Relaxed crystal structures

Ni2NbAl (Fm-3m), relaxed in PBE:
{"group": "Fm-3m", "cell": {"a": 5.994}, "sites": [["Nb", "4a", 0, 0, 0], ["Al", "4b", 0.5, 0.5, 0.5], ["Ni", "8c", 0.25, 0.25, 0.25]]}

NbRu (Pm-3m), relaxed in PBE:
{"group": "Pm-3m", "cell": {"a": 3.173}, "sites": [["Nb", "1a", 0, 0, 0], ["Ru", "1b", 0.5, 0.5, 0.5]]}

Nb2ReRu (Fm-3m), relaxed in PBE:
{"group": "Fm-3m", "cell": {"a": 6.375}, "sites": [["Re", "4a", 0, 0, 0], ["Ru", "4b", 0.5, 0.5, 0.5], ["Nb", "8c", 0.25, 0.25, 0.25]]}

Nb4TcRu3 (Im-3m), relaxed in PBE:
{"group": "Im-3m", "cell": {"a": 6.35}, "sites": [["Tc", "2a", 0, 0, 0], ["Ru", "6b", 0, 0.5, 0.5], ["Nb", "8c", 0.25, 0.25, 0.25]]}

Ta3Nb2ReRu4 (R-3m), relaxed in PBE:
{"group": "R-3m", "cell": {"a": 4.489, "c": 27.747}, "sites": [["Re", "3a", 0, 0, 0], ["Ru", "6c", 0, 0, 0.1979], ["Ru", "6c", 0, 0, 0.4069], ["Ta", "6c", 0, 0, 0.0965], ["Nb", "6c", 0, 0, 0.3022], ["Ta", "3b", 0, 0, 0.5]]}
